Relaxed point defects in KFe3H6S2O14 (R-3m)

Each is one defect in a periodic cell, named by the atoms that it adds and removes. Nearby atoms may have rearranged, and its site needn't be the most stable one. Unless it was free, the lattice is the bulk crystal's, which may come from another functional.

One O vacancy (Fe12H24K4O55S8, net moment 20 μB), relaxed in r2SCAN+U:
103
Lattice="0.0011 -8.4745 -5.7226 -7.3397 -4.2363 5.7226 3.6853 -2.1277 -22.8776" pbc="T T T"
Fe 1.864 -9.551 -25.677
O 2.457 -9.893 -23.767
K 0.007 -8.479 -22.86
O 0.003 -11.317 -21.937
O 2.462 -7.056 -21.938
H 2.136 -9.71 -20.984
H -3.661 -12.34 -20.947
H -2.158 -9.727 -20.937
H 0.006 -5.98 -20.938
H 1.516 -3.372 -20.947
O -3.663 -13.221 -20.534
O -1.393 -9.288 -20.523
O 1.393 -9.28 -20.544
O 0.008 -6.862 -20.523
O 2.278 -2.93 -20.533
Fe -0.008 -10.609 -19.996
Fe -1.817 -7.426 -19.984
Fe 1.845 -7.401 -19.996
O -1.405 -11.9 -19.446
O 2.264 -5.546 -19.445
H -2.166 -11.46 -19.026
H 1.502 -5.107 -19.027
O -3.668 -10.585 -18.179
O -0.006 -4.242 -18.18
O 0.025 -9.89 -18.053
O 1.237 -7.79 -18.053
O -1.189 -7.789 -18.044
S 0.026 -8.49 -17.551
K -3.658 -6.364 -17.114
S -3.665 -10.584 -16.713
S -0.005 -4.246 -16.713
O -2.452 -11.292 -16.219
O -3.666 -9.191 -16.208
O -1.212 -4.942 -16.208
O 1.215 -4.943 -16.22
O 0.031 -8.494 -16.085
H 0.013 -10.215 -15.226
H -1.491 -7.614 -15.229
H 1.514 -7.617 -15.225
O -2.253 -7.174 -14.816
Fe -1.827 -11.632 -14.276
Fe 1.821 -5.314 -14.277
Fe -3.666 -8.453 -14.234
Fe -1.852 -5.312 -14.234
O -3.66 -12.224 -13.769
O 1.416 -3.431 -13.769
O -2.265 -9.787 -13.736
O 0.005 -5.858 -13.737
H -1.506 -9.344 -13.315
H 0 -6.737 -13.316
O -0.004 -8.471 -12.46
O -3.657 -7.773 -12.325
O -2.436 -5.658 -12.325
S -3.66 -6.361 -11.743
K -3.665 -10.603 -11.417
K 0.008 -4.24 -11.417
S 0 -8.474 -10.995
O -1.213 -9.173 -10.493
O -0.002 -7.074 -10.493
H -3.666 -8.148 -9.521
H -2.117 -5.465 -9.519
O -5.066 -11.406 -9.087
O -3.667 -9.011 -9.09
O -1.37 -5.032 -9.088
O 0.005 -2.622 -9.087
Fe -1.821 -9.547 -8.547
Fe 0.018 -6.362 -8.546
O -1.419 -7.656 -8.035
H -5.182 -7.236 -7.582
H -2.16 -7.227 -7.572
H -3.664 -4.607 -7.582
O -3.678 -6.352 -6.748
O -4.88 -9.891 -6.61
O -2.454 -9.892 -6.611
O 0 -5.641 -6.61
O -1.214 -3.541 -6.609
S -3.668 -10.595 -6.113
S 0.001 -4.239 -6.112
S -3.67 -6.356 -5.28
O -4.889 -7.053 -4.783
O -2.462 -7.055 -4.784
O -3.676 -4.952 -4.784
O -3.666 -10.598 -4.647
O 0.004 -4.239 -4.647
H -5.158 -9.73 -3.785
H -1.492 -3.381 -3.785
O -5.924 -9.292 -3.373
O -2.254 -2.936 -3.374
Fe -5.498 -7.415 -2.838
Fe -3.667 -4.243 -2.839
O -5.937 -11.909 -2.291
O -3.674 -7.969 -2.305
O -5.079 -5.543 -2.294
O -2.275 -5.546 -2.305
O 0.005 -1.616 -2.292
H -5.173 -11.468 -1.874
H -3.677 -8.848 -1.885
H -5.844 -5.101 -1.885
H -1.516 -5.104 -1.885
H 0.006 -2.498 -1.875
O -6.127 -7.777 -0.892
O -3.668 -3.519 -0.892
O -6.128 -4.936 0.947
